Relaxed crystal structures

ThPtSn (F-43m), relaxed in PBEsol:
{"group": "F-43m", "cell": {"a": 6.737}, "sites": [["Th", "4a", 0, 0, 0], ["Pt", "4c", 0.25, 0.25, 0.25], ["Sn", "4b", 0.5, 0.5, 0.5]]}

ThPdSn (P63mc), relaxed in r2SCAN:
{"group": "P6_3mc", "cell": {"a": 4.731, "c": 15.691}, "sites": [["Th", "2b", "1/3", "2/3", 0.625], ["Th", "2b", "1/3", "2/3", 0.8692], ["Pd", "2b", "1/3", "2/3", 0.0531], ["Pd", "2a", 0, 0, 0.2974], ["Sn", "2a", 0, 0, -0.0063], ["Sn", "2b", "1/3", "2/3", 0.2414]]}

PaPtSn (P-62m), relaxed in r2SCAN:
{"group": "P-62m", "cell": {"a": 7.362, "c": 4.292}, "sites": [["Pa", "3f", 0.4085, 0, 0], ["Pt", "1a", 0, 0, 0], ["Pt", "2d", "1/3", "2/3", 0.5], ["Sn", "3g", 0.7434, 0, 0.5]]}

HfIrSn (F-43m), relaxed in r2SCAN:
{"group": "F-43m", "cell": {"a": 6.332}, "sites": [["Hf", "4a", 0, 0, 0], ["Ir", "4c", 0.25, 0.25, 0.25], ["Sn", "4b", 0.5, 0.5, 0.5]]}

PtAlSn (F-43m), relaxed in r2SCAN:
{"group": "F-43m", "cell": {"a": 6.166}, "sites": [["Al", "4a", 0, 0, 0], ["Pt", "4c", 0.25, 0.25, 0.25], ["Sn", "4b", 0.5, 0.5, 0.5]]}

HfIrSn (F-43m), relaxed in PBEsol:
{"group": "F-43m", "cell": {"a": 6.299}, "sites": [["Hf", "4a", 0, 0, 0], ["Ir", "4c", 0.25, 0.25, 0.25], ["Sn", "4b", 0.5, 0.5, 0.5]]}
